Relaxed surfaces of Pt9In2Bi (P4/mmm)

Miller indices refer to the conventional cell with roughly a = 4.1 Å, c = 12.3 Å. A slab's termination, or an adsorbate's site, needn't be the most stable one. Unless it was free, the lattice is the bulk crystal's, which may come from another functional.

A (001) slab (2 Bi, 4 In and 18 Pt atoms), relaxed in r2SCAN:
24
Lattice="5.7246 0 0 0 5.7246 0 0 0 26.6325" pbc="T T F"
Bi 2.862 0 7.501
Pt 0 0 7.665
Pt 1.434 1.495 9.372
Pt 4.291 1.495 9.372
Pt 1.434 4.23 9.372
Pt 4.291 4.23 9.372
Pt 0 0 11.342
In 2.862 0 11.325
Pt 2.862 2.862 11.31
In 0 2.862 11.388
Pt 1.431 1.431 13.316
Pt 4.293 1.431 13.316
Pt 1.431 4.293 13.316
Pt 4.293 4.293 13.316
In 2.862 0 15.244
Pt 0 0 15.323
In 0 2.862 15.307
Pt 2.862 2.862 15.291
Pt 1.428 1.367 17.26
Pt 4.296 1.367 17.26
Pt 1.428 4.357 17.26
Pt 4.296 4.357 17.26
Pt 2.862 2.862 18.968
Bi 0 2.862 19.132

A (001) slab (1 Bi, 2 In and 9 Pt atoms), relaxed in r2SCAN with the first 4 atoms held:
12
Lattice="4.0479 0 0 0 4.0479 0 0 0 24.5072" pbc="T T F"
Pt 2.024 0 11.191
Pt 0 2.024 11.191
In 2.024 2.024 13.145
Pt 0 0 13.186
Pt 2.024 0 7.33
Pt 0 2.024 7.33
Pt 0 0 9.239
In 2.024 2.024 9.198
Pt 2.024 0 15.146
Pt 0 2.024 15.146
Pt 0 0 17.05
Bi 2.024 2.024 17.491

A (113) slab (5 Bi, 10 In and 45 Pt atoms), relaxed in r2SCAN:
60
Lattice="5.7246 0 0 2.8623 14.8965 0 0 0 23.9269" pbc="T T F"
In 2.862 0.058 7.13
In 5.725 4.887 7.058
Bi 2.862 9.911 7.065
Pt 1.421 7.323 7.306
Pt 4.304 7.323 7.306
Pt 5.725 10.039 7.337
Pt 5.725 0.035 7.408
Pt 1.433 2.486 7.393
Pt 4.292 2.486 7.393
Pt 2.862 4.926 7.385
Pt 4.311 12.528 7.426
Pt 7.139 12.528 7.426
Bi 5.725 8.293 9.526
In 2.862 3.278 9.63
Pt 5.725 3.303 9.649
Pt 1.416 5.724 9.62
Pt 4.308 5.724 9.62
Pt 2.862 8.39 9.575
Pt 1.449 0.838 9.655
Pt 4.275 0.838 9.655
Pt 4.284 10.846 9.687
Pt 7.166 10.846 9.687
In 2.862 13.303 9.662
Pt 5.725 13.299 9.691
In 5.725 1.639 11.936
Pt 1.428 4.086 11.923
Pt 4.296 4.086 11.923
Pt 2.862 1.645 11.958
Bi 2.862 6.647 11.963
Pt 5.725 6.647 11.963
Pt 4.296 9.207 12.003
Pt 7.153 9.207 12.003
Pt 2.862 11.649 11.969
In 5.725 11.655 11.991
Pt 4.293 14.095 11.963
Pt 7.156 14.095 11.963
Pt 1.441 2.448 14.24
Pt 4.284 2.448 14.24
Pt 2.862 14.891 14.236
Pt 4.308 7.57 14.306
Pt 7.141 7.57 14.306
In 2.862 10.016 14.297
Pt 5.725 9.991 14.277
Pt 4.275 12.456 14.272
Pt 7.174 12.456 14.272
In 5.725 14.888 14.265
Pt 2.862 4.903 14.352
Bi 5.725 5 14.401
Pt 1.414 0.765 16.501
Pt 4.311 0.765 16.501
Pt 2.862 8.368 16.541
Pt 4.292 10.808 16.534
Pt 7.157 10.808 16.534
Pt 5.725 13.259 16.519
Pt 5.725 3.255 16.59
Pt 1.421 5.971 16.621
Pt 4.304 5.971 16.621
In 2.862 13.235 16.797
Bi 2.862 3.382 16.862
In 5.725 8.406 16.869

A (112) slab (8 Bi, 16 In and 72 Pt atoms), relaxed in r2SCAN with the first 36 atoms held:
96
Lattice="5.7246 0 0 0 26.9029 0 0 0 24.8206" pbc="T T F"
Pt 0 7.313 10.669
In 2.862 7.275 10.652
In 2.862 20.727 10.652
Pt 0 20.765 10.669
Pt 1.431 4.899 11.115
Pt 4.293 4.899 11.115
Pt 1.431 18.35 11.115
Pt 4.293 18.35 11.115
In 0 2.522 11.579
Pt 2.862 2.484 11.561
Pt 2.862 15.935 11.561
In 0 15.973 11.579
Pt 1.431 0.096 12.02
Pt 4.293 0.096 12.02
Pt 1.431 13.548 12.02
Pt 4.293 13.548 12.02
Pt 0 11.015 12.41
Bi 2.862 11.015 12.41
Pt 0 24.467 12.41
Bi 2.862 24.467 12.41
Pt 1.431 8.483 12.801
Pt 4.293 8.483 12.801
Pt 1.431 21.934 12.801
Pt 4.293 21.934 12.801
In 0 6.057 13.242
In 0 19.509 13.242
Pt 2.862 6.095 13.259
Pt 2.862 19.546 13.259
Pt 1.431 3.68 13.705
Pt 4.293 3.68 13.705
Pt 1.431 17.132 13.705
Pt 4.293 17.132 13.705
Pt 0 1.266 14.151
In 2.862 1.304 14.169
Pt 0 14.717 14.151
In 2.862 14.755 14.169
Bi 2.862 26.737 7.17
Pt 0 26.861 7.442
Pt 1.41 24.362 7.706
Pt 4.315 24.362 7.706
In 0 21.952 7.812
In 0 8.446 7.921
Pt 1.498 10.837 8.062
Pt 4.226 10.837 8.062
Pt 2.862 8.477 8.208
Pt 2.862 22.057 8.161
Pt 1.434 19.704 8.546
Pt 4.291 19.704 8.546
Pt 1.427 6.13 8.578
Pt 4.297 6.13 8.578
In 2.862 17.36 8.63
In 2.862 3.768 8.754
Pt 0 3.749 9.015
Pt 0 17.363 8.995
Pt 1.454 1.433 9.341
Pt 4.271 1.433 9.341
Pt 1.463 15.099 9.377
Pt 4.262 15.099 9.377
Bi 0 12.771 9.464
Pt 2.862 12.685 9.571
Pt 2.862 25.811 9.83
Bi 0 25.686 9.853
Pt 1.412 23.154 10.243
Pt 4.313 23.154 10.243
Pt 1.395 9.668 10.369
Pt 4.33 9.668 10.369
Pt 1.395 25.814 14.451
Pt 4.33 25.814 14.451
Pt 1.412 12.327 14.577
Pt 4.313 12.327 14.577
Pt 2.862 9.671 14.99
Bi 0 9.796 14.968
Pt 2.862 22.797 15.249
Pt 1.463 20.382 15.444
Pt 4.262 20.382 15.444
Bi 0 22.711 15.357
Pt 1.454 7.146 15.479
Pt 4.271 7.146 15.479
Pt 0 4.83 15.806
Pt 0 18.119 15.826
In 2.862 4.811 16.066
Pt 1.427 2.449 16.242
Pt 4.297 2.449 16.242
In 2.862 18.121 16.191
Pt 1.434 15.778 16.274
Pt 4.291 15.778 16.274
Pt 2.862 0.102 16.612
Pt 2.862 13.424 16.66
Pt 1.498 24.645 16.759
Pt 4.226 24.645 16.759
In 0 0.133 16.9
In 0 13.53 17.009
Pt 1.41 11.12 17.114
Pt 4.315 11.12 17.114
Pt 0 8.621 17.379
Bi 2.862 8.745 17.651

A (111) slab (4 Bi, 8 In and 36 Pt atoms), relaxed in r2SCAN with the first 16 atoms held:
48
Lattice="5.7246 0 0 2.8623 12.5045 0 0 0 24.6985" pbc="T T F"
In 2.862 6.516 10.95
Pt 1.431 0.431 10.989
Pt 4.293 0.431 10.989
Pt 5.725 6.557 10.959
Pt 1.431 4.287 11.896
Pt 4.293 4.287 11.896
Bi 2.862 10.539 11.896
Pt 5.725 10.539 11.896
Pt 2.862 2.017 12.832
In 5.725 2.057 12.842
Pt 4.293 8.143 12.803
Pt 7.156 8.143 12.803
Pt 2.862 5.901 13.746
In 5.725 5.861 13.736
Pt 4.293 12.28 13.776
Pt 7.156 12.28 13.776
In 5.725 3.424 7.201
Pt 2.862 3.39 7.45
Pt 4.216 9.427 7.595
Pt 7.233 9.427 7.595
In 5.725 7.162 8.021
Pt 1.387 1.242 8.19
Pt 4.337 1.242 8.19
Pt 2.862 7.173 8.283
Bi 5.725 11.493 8.748
Pt 2.862 11.448 8.867
Pt 1.395 5.006 9.061
Pt 4.329 5.006 9.061
In 2.862 2.705 10.093
Pt 5.725 2.731 10.077
Pt 4.321 8.811 10.152
Pt 7.129 8.811 10.152
Pt 1.461 3.599 14.616
Pt 4.264 3.599 14.616
Bi 5.725 9.904 14.634
Pt 2.862 9.799 14.704
Pt 5.725 1.277 15.662
Pt 4.273 7.484 15.671
Pt 7.177 7.484 15.671
In 2.862 1.288 15.84
Pt 5.725 5.338 16.426
Pt 4.285 11.553 16.539
Pt 7.164 11.553 16.539
In 2.862 5.342 16.686
Pt 1.382 3.12 17.219
Pt 4.342 3.12 17.219
Pt 5.725 9.286 17.279
Bi 2.862 9.33 17.545
